Relaxed structures from a DFT study of these cases:
- tetrakis(dimethylamido)hafnium adsorbed on a full inhibitor layer of butylphosphonic acid (bound by BuPO3H2 + OH* → PC4H10O3* + H2O; 5.6 per nm²) on Cu2O(100) with 5.6 bridging OH per nm² (a model of copper's native oxide)
- the reaction [C4H9O3P]H* + Hf(NMe2)4 → [C4H9O3P]Hf(NMe2)3* + HNMe2 (Hf(NMe2)4 = tetrakis(dimethylamido)hafnium) at a full inhibitor layer of butylphosphonic acid (bound by BuPO3H2 + OH* → PC4H10O3* + H2O; 5.6 per nm²) on Cu2O(100) with 5.6 bridging OH per nm² (a model of copper's native oxide)
- the reaction Hf(NMe2)4 → Hf(NMe2)3* + NMe2* (Hf(NMe2)4 = tetrakis(dimethylamido)hafnium) at a full inhibitor layer of butylphosphonic acid (bound by BuPO3H2 + OH* → PC4H10O3* + H2O; 5.6 per nm²) on Cu2O(100) with 5.6 bridging OH per nm² (a model of copper's native oxide)
- tetrakis(dimethylamido)hafnium adsorbed on a full inhibitor layer of butylphosphonic acid (bound by BuPO3H2 + OH* → PC4H10O3* + H2O; 5.6 per nm²), less one molecule per cell, on Cu2O(100) with 5.6 bridging OH per nm² (a model of copper's native oxide)
- the reaction [C4H9O3P]H* + Hf(NMe2)4 → [C4H9O3P]Hf(NMe2)3* + HNMe2 (Hf(NMe2)4 = tetrakis(dimethylamido)hafnium) at a full inhibitor layer of butylphosphonic acid (bound by BuPO3H2 + OH* → PC4H10O3* + H2O; 5.6 per nm²), less one molecule per cell, on Cu2O(100) with 5.6 bridging OH per nm² (a model of copper's native oxide)
- the reaction O-H* + Hf(NMe2)4 → O-Hf(NMe2)3* + HNMe2 (Hf(NMe2)4 = tetrakis(dimethylamido)hafnium) at a full inhibitor layer of butylphosphonic acid (bound by BuPO3H2 + OH* → PC4H10O3* + H2O; 5.6 per nm²), less one molecule per cell, on Cu2O(100) with 5.6 bridging OH per nm² (a model of copper's native oxide)
- the reaction Hf(NMe2)4 → Hf(NMe2)3* + NMe2* (Hf(NMe2)4 = tetrakis(dimethylamido)hafnium) at a full inhibitor layer of butylphosphonic acid (bound by BuPO3H2 + OH* → PC4H10O3* + H2O; 5.6 per nm²), less one molecule per cell, on Cu2O(100) with 5.6 bridging OH per nm² (a model of copper's native oxide)

They can include metastable forms and reference structures, such as a clean host or a free molecule. Learned potentials proposed many of the starting structures, and made any amorphous part.

A slab (C28Cu64H79O54P7), relaxed in r2SCAN+rVV10 with the first 56 atoms held:
232
Lattice="11.9648 0 0 0 11.9648 0 0 0 30" pbc="T T F"
H 2.984 0.804 6.008
H 8.967 0.816 6.012
H 5.975 3.802 6.002
H 11.955 3.81 6.005
H 2.991 6.791 6.003
H 8.97 6.787 6
H 5.982 9.79 6.003
H 11.963 9.783 6.015
O 5.976 2.989 6.521
O 11.957 2.994 6.521
O 2.989 5.976 6.522
O 8.971 5.975 6.521
O 5.98 8.975 6.521
O 11.962 8.967 6.53
O 2.984 11.954 6.526
O 8.966 11.963 6.525
Cu 1.565 0.014 7.71
Cu 4.402 0.014 7.711
Cu 7.549 0.019 7.712
Cu 10.384 0.017 7.71
Cu 1.411 3.013 7.706
Cu 4.558 3.011 7.706
Cu 7.394 3.013 7.707
Cu 10.54 3.014 7.707
Cu 1.57 6.001 7.707
Cu 4.406 5.999 7.709
Cu 7.552 5.999 7.706
Cu 10.388 6.001 7.708
Cu 1.416 8.988 7.714
Cu 4.563 8.997 7.707
Cu 7.397 8.995 7.708
Cu 10.542 8.988 7.713
O 5.975 0.001 8.656
O 2.984 2.989 8.651
O 8.967 2.991 8.653
O 5.98 5.982 8.652
O 11.962 5.983 8.652
O 2.992 8.972 8.655
O 8.968 8.971 8.656
O 11.957 11.963 8.655
Cu 2.983 1.487 9.713
Cu 5.978 1.505 9.71
Cu 8.969 1.488 9.714
Cu 11.959 1.503 9.708
Cu 2.985 4.491 9.708
Cu 5.98 4.481 9.716
Cu 8.97 4.493 9.71
Cu 11.96 4.482 9.714
Cu 2.989 7.469 9.715
Cu 5.978 7.486 9.708
Cu 8.969 7.469 9.718
Cu 11.961 7.485 9.71
Cu 2.986 10.476 9.71
Cu 5.977 10.463 9.717
Cu 8.969 10.476 9.71
Cu 11.958 10.46 9.715
O 0 2.99 10.775
O 6.025 2.99 10.787
O 2.994 5.978 10.782
O 8.946 5.974 10.78
O 0.031 8.973 10.807
O 5.947 8.972 10.8
O 2.979 11.963 10.792
O 8.927 11.959 10.793
Cu 1.517 3.018 11.812
Cu 1.502 6.057 11.843
Cu 7.498 2.933 11.886
Cu 10.478 2.928 11.85
Cu 4.554 3.007 11.876
Cu 4.46 5.957 11.878
Cu 7.498 5.966 11.899
Cu 10.414 6.031 11.876
Cu 7.441 8.92 11.88
Cu 10.496 8.939 11.885
Cu 4.47 8.961 11.902
Cu 1.483 11.895 11.861
Cu 4.435 11.936 11.908
Cu 7.481 11.91 11.933
Cu 10.401 11.877 11.898
Cu 1.487 8.982 11.957
O 11.949 6.179 12.847
O 9.001 2.848 12.923
O 3.025 3.05 12.866
O 5.973 5.964 12.903
O 8.964 8.848 12.898
O 11.94 11.802 12.892
O 3.009 8.945 13.017
O 5.944 11.91 12.956
Cu 2.809 1.427 13.706
Cu 0.082 4.545 13.72
Cu 8.982 4.548 13.706
Cu 2.762 4.682 13.72
Cu 0.002 1.453 13.792
Cu 6.012 1.6 13.769
Cu 5.798 7.578 13.779
Cu 8.946 10.478 13.802
Cu 9.073 1.252 13.908
Cu 6.179 4.412 13.886
Cu 8.967 7.285 13.94
Cu 0.073 7.706 13.905
Cu 5.863 10.335 13.891
Cu 2.997 7.363 13.989
Cu 2.9 10.541 13.964
Cu 0.107 10.364 14.066
O 0.206 3.013 14.755
O 2.722 0.113 15.057
O 6.194 2.959 15.087
O 5.761 8.92 15.125
O 9.057 5.801 15.171
O 2.878 5.904 15.198
O 9.039 11.786 15.191
O 0.208 8.957 15.339
H 11.586 3.107 15.521
O 11.552 5.935 15.668
O 8.229 8.717 15.704
O 8.603 2.604 15.82
O 5.323 5.585 15.818
O 11.519 11.771 15.799
O 2.63 9.143 16.142
P 10.186 5.643 16.239
P 7.162 2.621 16.256
P 3.894 5.445 16.29
P 6.825 8.724 16.264
P 10.125 11.583 16.31
H 3.983 3.147 16.416
H 9.464 3.521 16.364
H 0.481 6.702 16.425
H 9.216 9.561 16.374
P 3.112 0.553 16.503
O 4.305 1.478 16.531
H 1.6 2.29 16.481
H 6.046 6.636 16.464
P 1.204 8.795 16.526
H 5.711 1.156 16.738
O 3.5 3.978 16.672
O 6.741 1.21 16.778
O 10.175 4.178 16.776
H 3.121 10.341 16.829
O 9.863 10.154 16.898
O 1.053 7.331 17.018
O 6.497 7.399 17.005
H 0.838 0.865 17.122
H 6.999 10.929 17.074
C 1.745 1.467 17.191
H 7.216 4.766 17.267
H 10.062 7.727 17.317
O 3.423 11.217 17.304
H 10.138 1.69 17.48
H 3.717 7.417 17.543
C 6.577 10.004 17.478
C 6.929 3.769 17.611
C 9.803 6.71 17.625
H 5.498 10.161 17.568
C 9.807 0.681 17.73
H 5.857 3.804 17.823
C 3.608 6.358 17.798
H 8.717 6.696 17.762
H 0.883 10.795 17.771
H 8.725 0.718 17.868
C 0.745 9.735 17.977
H 1.221 3.973 18.122
H 2.559 6.217 18.054
H 11.646 9.575 18.152
C 1.99 2.032 18.591
H 8.775 3.325 18.645
H 3.025 2.376 18.685
H 5.547 6.063 18.726
H 8.267 9.529 18.743
H 0.015 2.881 18.757
H 11.606 6.329 18.759
C 7.186 9.674 18.842
H 11.573 0.232 18.902
C 1.055 3.202 18.883
C 7.706 3.371 18.869
C 10.524 6.348 18.925
C 10.486 0.216 19.022
C 4.491 5.987 18.986
H 2.642 9.386 18.963
H 7.405 2.366 19.181
H 10.237 5.34 19.241
H 6.772 8.729 19.21
C 1.574 9.294 19.186
H 10.214 11.141 19.235
H 1.855 1.246 19.344
H 4.301 4.947 19.276
H 1.388 8.233 19.385
H 7.304 11.724 19.47
H 7.715 5.364 19.669
H 10.445 8.361 19.672
H 4.36 7.947 19.84
C 6.917 10.776 19.86
H 10.324 2.139 19.968
C 7.469 4.351 20.011
C 10.203 7.352 20.029
H 5.835 10.913 19.966
C 10.106 1.093 20.209
C 4.201 6.912 20.165
H 9.122 7.353 20.215
H 1.423 11.168 20.214
C 1.262 3.784 20.273
H 6.403 4.366 20.252
H 9.023 1.04 20.363
H 2.295 4.122 20.404
H 3.139 6.84 20.425
C 1.259 10.108 20.433
H 0.607 4.639 20.453
H 0.194 10.007 20.673
H 1.06 3.041 21.05
H 9.343 4.029 21.062
H 8.625 10.329 21.114
H 6.116 6.742 21.17
H 0.07 7.094 21.157
C 7.545 10.467 21.211
C 8.268 4.023 21.263
C 10.954 7.073 21.322
H 11.909 0.787 21.375
C 5.052 6.631 21.394
H 3.168 9.825 21.418
C 10.825 0.711 21.494
H 8.013 3.032 21.645
H 7.133 9.545 21.631
C 2.104 9.698 21.631
H 10.7 6.087 21.721
H 4.896 5.613 21.761
H 10.599 11.648 21.785
H 1.942 8.648 21.886
H 7.375 11.269 21.933
H 8.073 4.748 22.056
H 10.721 7.813 22.09
H 4.807 7.318 22.207
H 10.534 1.364 22.32
H 1.864 10.296 22.512

A slab (C36Cu64H103HfN4O54P7), relaxed in r2SCAN+rVV10 with the first 56 atoms held:
269
Lattice="11.9648 0 0 0 11.9648 0 0 0 35" pbc="T T F"
H 2.984 0.804 6.008
H 8.967 0.816 6.012
H 5.975 3.802 6.002
H 11.955 3.81 6.005
H 2.991 6.791 6.003
H 8.97 6.787 6
H 5.982 9.79 6.003
H 11.963 9.783 6.015
O 5.976 2.989 6.521
O 11.957 2.994 6.521
O 2.989 5.976 6.522
O 8.971 5.975 6.521
O 5.98 8.975 6.521
O 11.962 8.967 6.53
O 2.984 11.954 6.526
O 8.966 11.963 6.525
Cu 1.565 0.014 7.71
Cu 4.402 0.014 7.711
Cu 7.549 0.019 7.712
Cu 10.384 0.017 7.71
Cu 1.411 3.013 7.706
Cu 4.558 3.011 7.706
Cu 7.394 3.013 7.707
Cu 10.54 3.014 7.707
Cu 1.57 6.001 7.707
Cu 4.406 5.999 7.708
Cu 7.552 5.999 7.706
Cu 10.388 6.001 7.708
Cu 1.416 8.988 7.714
Cu 4.563 8.997 7.707
Cu 7.397 8.995 7.708
Cu 10.542 8.988 7.713
O 5.975 0.001 8.656
O 2.984 2.989 8.651
O 8.967 2.991 8.653
O 5.98 5.982 8.652
O 11.962 5.983 8.652
O 2.992 8.972 8.655
O 8.968 8.971 8.656
O 11.957 11.963 8.655
Cu 2.983 1.487 9.713
Cu 5.978 1.505 9.71
Cu 8.969 1.488 9.714
Cu 11.959 1.503 9.708
Cu 2.985 4.491 9.708
Cu 5.98 4.481 9.716
Cu 8.97 4.493 9.71
Cu 11.96 4.482 9.714
Cu 2.989 7.469 9.715
Cu 5.978 7.486 9.708
Cu 8.969 7.469 9.718
Cu 11.961 7.485 9.71
Cu 2.986 10.476 9.71
Cu 5.977 10.463 9.717
Cu 8.969 10.476 9.71
Cu 11.958 10.46 9.715
O 0.021 2.987 10.769
O 5.908 2.998 10.787
O 3.155 5.976 10.793
O 8.881 5.976 10.782
O 0.1 8.97 10.803
O 5.928 8.975 10.791
O 2.902 11.956 10.784
O 8.95 11.961 10.785
Cu 4.404 0.124 11.837
Cu 7.438 0.124 11.833
Cu 10.485 2.915 11.814
Cu 4.404 3.033 11.845
Cu 7.436 2.985 11.802
Cu 1.511 3.053 11.835
Cu 1.597 5.996 11.784
Cu 10.406 6.016 11.81
Cu 7.476 8.936 11.764
Cu 10.526 8.945 11.813
Cu 4.654 5.966 11.919
Cu 1.572 8.856 11.937
Cu 4.459 8.857 11.885
Cu 1.409 11.814 11.858
Cu 10.4 11.847 11.913
Cu 7.484 5.922 12.002
O 0.021 6.078 12.727
O 5.921 0.347 12.835
O 8.959 2.917 12.803
O 8.981 8.903 12.788
O 11.899 11.695 12.944
O 2.953 3.051 12.954
O 3.057 8.686 13.034
O 6.061 5.911 13.063
Cu 2.652 1.348 13.595
Cu 8.72 10.543 13.639
Cu 0.151 4.509 13.712
Cu 9.035 4.55 13.67
Cu 5.838 10.697 13.726
Cu 5.855 1.954 13.794
Cu 2.74 4.733 13.847
Cu 8.962 7.367 13.85
Cu 2.961 10.356 13.82
Cu 11.943 1.345 13.881
Cu 8.877 1.401 13.873
Cu 0.301 7.514 13.87
Cu 3.252 7.026 13.976
Cu 0.267 10.247 14.051
Cu 4.949 5.284 14.457
O 0.237 2.97 14.73
O 5.708 9.134 14.684
O 2.637 11.896 14.87
O 5.9 3.411 15.027
O 9.182 5.876 15.013
O 8.806 11.86 15.013
O 0.6 8.812 15.219
H 11.669 3.088 15.532
O 8.086 8.614 15.516
O 5.02 0.385 15.55
O 8.319 2.976 15.633
O 11.654 5.964 15.64
O 11.285 0.092 15.716
P 6.607 8.719 15.838
H 2.862 2.573 15.861
Cu 3.187 5.716 16.016
P 3.593 0.331 16.058
P 10.252 5.674 16.131
H 9.104 9.547 16.097
P 9.908 11.64 16.125
P 6.897 3.117 16.181
H 9.34 3.645 16.214
H 5.184 7.119 16.225
O 2.975 9.02 16.225
O 6.15 7.261 16.287
H 5.907 1.164 16.374
H 0.7 6.593 16.418
P 1.536 8.63 16.461
O 9.881 10.105 16.455
O 10.186 4.188 16.584
C 3.016 1.889 16.707
O 1.509 7.103 16.815
H 3.278 10.287 16.821
H 0.931 1.352 16.917
O 6.49 1.807 16.924
H 6.599 10.807 16.938
H 7.163 5.312 17.027
H 10.026 7.773 17.119
O 3.407 11.254 17.191
H 3.824 2.327 17.299
C 6.392 9.782 17.265
H 9.412 1.609 17.369
H 1.217 3.846 17.353
H 0.778 10.62 17.428
C 1.738 1.759 17.536
C 6.827 4.363 17.452
C 9.822 6.759 17.478
H 5.331 9.761 17.527
C 9.323 0.54 17.581
H 8.739 6.702 17.626
H 8.253 0.345 17.678
H 5.768 4.492 17.709
O 3.636 5.203 17.777
H 11.707 9.271 17.822
C 0.79 9.58 17.776
C 1.344 3.094 18.142
H 8.311 9.49 18.221
H 1.912 1.037 18.343
H 11.186 2.751 18.381
H 8.713 3.905 18.423
C 7.251 9.404 18.473
H 11.656 6.48 18.63
H 11.136 0.367 18.732
C 7.65 3.95 18.681
H 7.078 8.355 18.736
H 2.175 3.452 18.752
C 10.57 6.488 18.783
H 5.567 6.681 18.811
H 4.308 7.899 18.77
C 10.067 0.18 18.863
H 7.362 2.94 18.981
C 0.091 3.005 18.987
H 4.391 0.901 19.102
H 4.785 2.642 19.135
C 1.462 9.453 19.144
H 2.509 9.764 19.072
H 9.964 11.072 19.053
H 10.303 5.494 19.152
P 3.469 5.718 19.222
C 4.692 7.05 19.351
H 10.451 8.528 19.421
H 7.047 11.342 19.364
H 11.852 3.957 19.481
H 1.468 8.403 19.458
H 5.994 1.434 19.595
C 4.926 1.693 19.649
H 7.736 5.903 19.593
O 2.089 6.152 19.631
C 6.942 10.295 19.671
H 9.628 2.043 19.831
H 0.202 2.236 19.757
C 10.212 7.539 19.826
C 7.46 4.879 19.872
H 5.889 10.18 19.945
H 0.832 11.376 19.86
H 9.129 7.539 19.986
C 9.551 0.977 20.059
H 6.402 4.903 20.141
H 11.641 10.099 20.144
H 8.481 0.779 20.191
O 3.988 4.611 20.21
C 0.746 10.328 20.17
H 8.886 10.111 20.613
H 6.087 7.907 20.745
H 4.071 9.367 20.675
H 9.343 4.369 20.839
C 5.079 7.485 20.762
C 7.831 10.023 20.876
N 4.483 1.78 21.026
H 1.685 5.136 21.039
H 0.043 7.224 20.984
C 8.275 4.424 21.073
C 10.932 7.33 21.147
H 4.197 11.656 21.19
H 11.358 0.889 21.264
H 7.682 9.016 21.271
C 10.289 0.685 21.359
H 7.956 3.428 21.391
H 5.146 6.604 21.408
H 3.115 8.097 21.371
C 4.127 8.511 21.356
H 5.809 0.255 21.631
H 10.572 6.422 21.637
C 1.246 10.183 21.597
C 4.739 0.515 21.682
H 0.339 3.176 21.74
H 2.278 10.521 21.692
H 7.63 10.727 21.687
H 10.186 11.605 21.657
H 10.763 8.164 21.833
H 8.148 5.099 21.922
H 1.201 9.144 21.929
Hf 3.823 3.478 21.953
N 1.785 4.694 21.974
H 1.899 1.096 22.064
H 9.904 1.303 22.174
H 11.657 4.725 22.316
H 0.64 10.781 22.282
C 0.539 4.034 22.378
H 2.922 6.374 22.516
H 4.446 0.544 22.73
C 4.54 8.997 22.737
H 5.534 9.452 22.707
C 2.09 5.788 22.906
H 1.234 6.463 23.03
C 1.97 1.262 23.144
H 3.846 9.746 23.124
H 6.17 2.154 23.196
N 5.328 4.086 23.192
N 2.868 2.352 23.44
H 0.637 3.683 23.404
H 0.949 1.429 23.528
H 4.796 6.094 23.519
H 4.579 8.18 23.46
H 2.317 0.317 23.593
C 6.246 3.1 23.733
H 7.288 3.444 23.663
H 6.521 5.766 23.679
H 2.352 5.38 23.887
C 5.516 5.352 23.859
H 6.041 2.902 24.798
C 2.953 2.557 24.867
H 5.401 5.255 24.951
H 3.646 3.366 25.103
H 1.973 2.808 25.311
H 3.301 1.65 25.39

A slab (C36Cu64H103HfN4O54P7, net moment 2 μB), relaxed in r2SCAN+rVV10 with the first 56 atoms held:
269
Lattice="11.9648 0 0 0 11.9648 0 0 0 35" pbc="T T F"
H 2.984 0.804 6.008
H 8.967 0.816 6.012
H 5.975 3.802 6.002
H 11.955 3.81 6.005
H 2.991 6.791 6.003
H 8.97 6.787 6
H 5.982 9.79 6.003
H 11.963 9.783 6.015
O 5.976 2.989 6.521
O 11.957 2.994 6.521
O 2.989 5.976 6.522
O 8.971 5.975 6.521
O 5.98 8.975 6.521
O 11.962 8.967 6.53
O 2.984 11.954 6.526
O 8.966 11.963 6.525
Cu 1.565 0.014 7.71
Cu 4.402 0.014 7.711
Cu 7.549 0.019 7.712
Cu 10.384 0.017 7.71
Cu 1.411 3.013 7.706
Cu 4.558 3.011 7.706
Cu 7.394 3.013 7.707
Cu 10.54 3.014 7.707
Cu 1.57 6.001 7.707
Cu 4.406 5.999 7.708
Cu 7.552 5.999 7.706
Cu 10.388 6.001 7.708
Cu 1.416 8.988 7.714
Cu 4.563 8.997 7.707
Cu 7.397 8.995 7.708
Cu 10.542 8.988 7.713
O 5.975 0.001 8.656
O 2.984 2.989 8.651
O 8.967 2.991 8.653
O 5.98 5.982 8.652
O 11.962 5.983 8.652
O 2.992 8.972 8.655
O 8.968 8.971 8.656
O 11.957 11.963 8.655
Cu 2.983 1.487 9.713
Cu 5.978 1.505 9.71
Cu 8.969 1.488 9.714
Cu 11.959 1.503 9.708
Cu 2.985 4.491 9.708
Cu 5.98 4.481 9.716
Cu 8.97 4.493 9.71
Cu 11.96 4.482 9.714
Cu 2.989 7.469 9.715
Cu 5.978 7.486 9.708
Cu 8.969 7.469 9.718
Cu 11.961 7.485 9.71
Cu 2.986 10.476 9.71
Cu 5.977 10.463 9.717
Cu 8.969 10.476 9.71
Cu 11.958 10.46 9.715
O 0.029 2.987 10.769
O 5.908 2.997 10.786
O 3.155 5.975 10.794
O 8.879 5.975 10.787
O 0.103 8.969 10.802
O 5.93 8.976 10.789
O 2.898 11.957 10.784
O 8.951 11.961 10.784
Cu 4.399 0.121 11.84
Cu 7.437 0.117 11.83
Cu 10.49 2.91 11.807
Cu 4.405 3.03 11.846
Cu 7.446 2.978 11.786
Cu 1.517 3.061 11.836
Cu 1.601 5.995 11.792
Cu 10.406 6.014 11.812
Cu 7.483 8.947 11.756
Cu 10.536 8.932 11.822
Cu 4.661 5.981 11.914
Cu 1.578 8.854 11.929
Cu 4.458 8.87 11.882
Cu 1.4 11.816 11.851
Cu 10.4 11.852 11.913
Cu 7.479 5.916 12.006
O 0.021 6.067 12.732
O 5.92 0.344 12.832
O 8.964 2.914 12.795
O 8.984 8.902 12.786
O 11.898 11.695 12.947
O 2.955 3.055 12.959
O 3.058 8.69 13.032
O 6.058 5.948 13.074
Cu 2.659 1.346 13.587
Cu 8.714 10.542 13.635
Cu 0.164 4.504 13.727
Cu 9.04 4.543 13.668
Cu 5.847 10.693 13.719
Cu 5.845 1.952 13.787
Cu 2.952 10.356 13.821
Cu 11.929 1.338 13.898
Cu 8.892 1.398 13.863
Cu 2.742 4.726 13.857
Cu 8.98 7.37 13.852
Cu 0.296 7.512 13.864
Cu 3.219 7.021 13.964
Cu 0.271 10.239 14.042
Cu 4.952 5.289 14.459
O 0.236 2.964 14.744
O 5.708 9.134 14.682
O 2.63 11.898 14.867
O 5.893 3.411 15.021
O 9.192 5.87 15.007
O 8.807 11.86 15.008
O 0.593 8.806 15.219
H 11.669 3.088 15.546
O 8.083 8.594 15.512
O 5.014 0.38 15.552
O 8.314 2.976 15.621
O 11.662 5.94 15.643
O 11.287 0.078 15.713
P 6.605 8.712 15.834
H 2.856 2.57 15.856
Cu 3.176 5.722 16.015
P 3.587 0.33 16.057
P 10.256 5.662 16.13
H 9.098 9.539 16.09
P 9.906 11.633 16.121
P 6.892 3.115 16.172
H 9.331 3.636 16.208
O 2.97 9.016 16.227
H 5.166 7.137 16.251
O 6.135 7.258 16.286
H 5.902 1.16 16.368
H 0.699 6.583 16.416
P 1.531 8.624 16.46
O 9.871 10.099 16.453
O 10.179 4.177 16.584
C 3.011 1.889 16.704
O 1.508 7.096 16.812
H 3.27 10.286 16.821
H 0.927 1.355 16.92
O 6.49 1.804 16.915
H 6.612 10.803 16.929
H 7.16 5.309 17.02
H 10.033 7.764 17.112
O 3.396 11.253 17.19
H 3.821 2.328 17.292
C 6.398 9.78 17.259
H 9.42 1.608 17.359
H 1.217 3.849 17.351
C 6.824 4.36 17.444
H 0.767 10.611 17.428
C 1.736 1.762 17.536
C 9.827 6.751 17.474
H 5.336 9.768 17.52
C 9.327 0.541 17.575
H 8.743 6.697 17.619
H 8.255 0.35 17.672
H 5.765 4.49 17.701
O 3.642 5.215 17.774
H 11.7 9.258 17.823
C 0.782 9.57 17.777
C 1.346 3.099 18.142
H 8.314 9.482 18.22
H 1.909 1.04 18.343
H 11.188 2.761 18.388
H 8.709 3.902 18.418
C 7.252 9.4 18.47
H 11.656 6.475 18.632
H 11.138 0.369 18.728
H 2.18 3.457 18.747
C 7.646 3.947 18.674
H 7.075 8.352 18.733
C 10.57 6.482 18.781
H 5.566 6.688 18.817
H 4.305 7.905 18.776
C 10.069 0.181 18.858
H 7.358 2.937 18.973
C 0.097 3.012 18.991
H 9.967 11.074 19.048
H 4.384 0.907 19.091
H 4.781 2.649 19.127
C 1.456 9.446 19.145
H 2.502 9.759 19.071
H 10.303 5.488 19.15
P 3.468 5.722 19.222
C 4.69 7.056 19.356
H 10.444 8.522 19.419
H 7.048 11.339 19.357
H 11.862 3.964 19.486
H 1.463 8.397 19.46
H 5.99 1.437 19.58
C 4.922 1.697 19.638
H 7.731 5.9 19.586
O 2.087 6.154 19.626
C 6.943 10.293 19.666
H 9.627 2.045 19.824
H 0.208 2.243 19.76
C 10.207 7.532 19.823
C 7.453 4.876 19.864
H 5.89 10.178 19.94
H 0.824 11.369 19.859
H 9.123 7.53 19.98
C 9.55 0.978 20.052
H 6.394 4.9 20.131
H 11.634 10.091 20.144
H 8.48 0.78 20.183
O 3.987 4.613 20.206
C 0.738 10.321 20.17
H 8.887 10.111 20.608
H 4.068 9.372 20.677
H 9.334 4.366 20.837
C 5.075 7.49 20.768
H 6.084 7.909 20.753
C 7.832 10.024 20.872
N 4.483 1.781 21.016
H 1.68 5.132 21.035
H 0.036 7.222 20.985
C 8.265 4.421 21.068
C 10.924 7.325 21.146
H 4.2 11.656 21.169
H 11.355 0.893 21.26
H 7.684 9.017 21.269
C 10.286 0.689 21.353
H 7.944 3.425 21.386
H 5.139 6.607 21.413
H 3.113 8.105 21.38
C 4.125 8.518 21.361
H 5.811 0.256 21.616
H 10.565 6.418 21.636
C 1.238 10.178 21.597
C 4.74 0.514 21.667
H 0.338 3.17 21.74
H 2.269 10.516 21.693
H 7.632 10.73 21.68
H 10.184 11.608 21.652
H 10.753 8.16 21.831
Hf 3.82 3.475 21.95
H 8.135 5.096 21.916
H 1.193 9.139 21.93
H 1.898 1.095 22.042
N 1.783 4.689 21.969
H 9.899 1.307 22.168
H 11.655 4.718 22.316
H 0.631 10.776 22.281
C 0.538 4.028 22.376
H 2.919 6.371 22.511
H 4.445 0.537 22.714
C 4.541 9.01 22.739
H 5.537 9.461 22.706
C 2.088 5.784 22.901
H 1.231 6.457 23.027
C 1.967 1.257 23.123
H 3.85 9.762 23.124
H 6.163 2.153 23.197
N 5.321 4.086 23.192
N 2.868 2.341 23.429
H 0.64 3.679 23.403
H 0.945 1.425 23.505
H 4.791 6.095 23.517
H 4.578 8.195 23.466
H 2.309 0.308 23.569
C 6.239 3.099 23.733
H 7.281 3.442 23.662
H 6.516 5.765 23.678
H 2.351 5.375 23.881
C 5.51 5.352 23.858
H 6.035 2.903 24.798
C 2.952 2.53 24.858
H 5.395 5.255 24.95
H 3.652 3.331 25.104
H 1.974 2.785 25.304
H 3.292 1.614 25.371
